Relaxed structures: NaCaLuF6

In NaCaLuF6, every Lu atom was replaced by Sc or In. Each began in the structure of NaCaLuF6, and the atoms and the lattice relaxed within its symmetry.

NaCaLuF6 (P3), relaxed in r2SCAN (our DFT code):
{"group": "P3", "cell": {"a": 5.93, "c": 3.494}, "sites": [["Ca", "1b", "1/3", "2/3", 0.233], ["F", "3d", 0.0676, 0.6846, 0.7289], ["F", "3d", 0.4014, 0.0959, 0.2245], ["Lu", "1c", "2/3", "1/3", 0.7219], ["Na", "1a", 0, 0, 0.0098]]}

NaCaLuF6 (P3), relaxed in LDA (VASP):
{"group": "P3", "cell": {"a": 5.817, "c": 3.431}, "sites": [["Ca", "1b", "1/3", "2/3", 0.233], ["F", "3d", 0.0704, 0.6868, 0.7289], ["F", "3d", 0.3991, 0.0942, 0.2255], ["Lu", "1c", "2/3", "1/3", 0.7228], ["Na", "1a", 0, 0, 0.006]]}

NaCaLuF6 (P3), relaxed in vdW-DF-cx (SIESTA):
{"group": "P3", "cell": {"a": 5.96, "c": 3.503}, "sites": [["Ca", "1b", "1/3", "2/3", 0.2314], ["F", "3d", 0.0687, 0.6852, 0.7273], ["F", "3d", 0.4023, 0.0956, 0.2247], ["Lu", "1c", "2/3", "1/3", 0.7229], ["Na", "1a", 0, 0, 0.0144]]}

NaCaScF6 (P3), relaxed in r2SCAN (our DFT code):
{"group": "P3", "cell": {"a": 5.856, "c": 3.383}, "sites": [["Ca", "1b", "1/3", "2/3", 0.2303], ["F", "3d", 0.057, 0.677, 0.7262], ["F", "3d", 0.4079, 0.1021, 0.2246], ["Na", "1a", 0, 0, 0.0219], ["Sc", "1c", "2/3", "1/3", 0.7203]]}

NaCaScF6 (P3), relaxed in LDA (VASP):
{"group": "P3", "cell": {"a": 5.746, "c": 3.315}, "sites": [["Ca", "1b", "1/3", "2/3", 0.2295], ["F", "3d", 0.0592, 0.6796, 0.7256], ["F", "3d", 0.4069, 0.1009, 0.2249], ["Na", "1a", 0, 0, 0.0227], ["Sc", "1c", "2/3", "1/3", 0.7213]]}

NaCaScF6 (P3), relaxed in vdW-DF-cx (SIESTA):
{"group": "P3", "cell": {"a": 5.882, "c": 3.39}, "sites": [["Ca", "1b", "1/3", "2/3", 0.23], ["F", "3d", 0.0578, 0.676, 0.726], ["F", "3d", 0.408, 0.1025, 0.2259], ["Na", "1a", 0, 0, 0.0169], ["Sc", "1c", "2/3", "1/3", 0.7222]]}

NaCaInF6 (P3), relaxed in r2SCAN (our DFT code):
{"group": "P3", "cell": {"a": 5.898, "c": 3.451}, "sites": [["Ca", "1b", "1/3", "2/3", 0.234], ["F", "3d", 0.0632, 0.6788, 0.7299], ["F", "3d", 0.401, 0.0977, 0.227], ["In", "1c", "2/3", "1/3", 0.7233], ["Na", "1a", 0, 0, 0.9965]]}

NaCaInF6 (P3), relaxed in LDA (VASP):
{"group": "P3", "cell": {"a": 5.796, "c": 3.393}, "sites": [["Ca", "1b", "1/3", "2/3", 0.2338], ["F", "3d", 0.067, 0.6821, 0.7299], ["F", "3d", 0.3985, 0.0955, 0.2279], ["In", "1c", "2/3", "1/3", 0.7244], ["Na", "1a", 0, 0, 0.9931]]}

NaCaInF6 (P3), relaxed in vdW-DF-cx (SIESTA):
{"group": "P3", "cell": {"a": 5.944, "c": 3.47}, "sites": [["Ca", "1b", "1/3", "2/3", 0.233], ["F", "3d", 0.0672, 0.6816, 0.7291], ["F", "3d", 0.4001, 0.0963, 0.2279], ["In", "1c", "2/3", "1/3", 0.7246], ["Na", "1a", 0, 0, 0.9961]]}
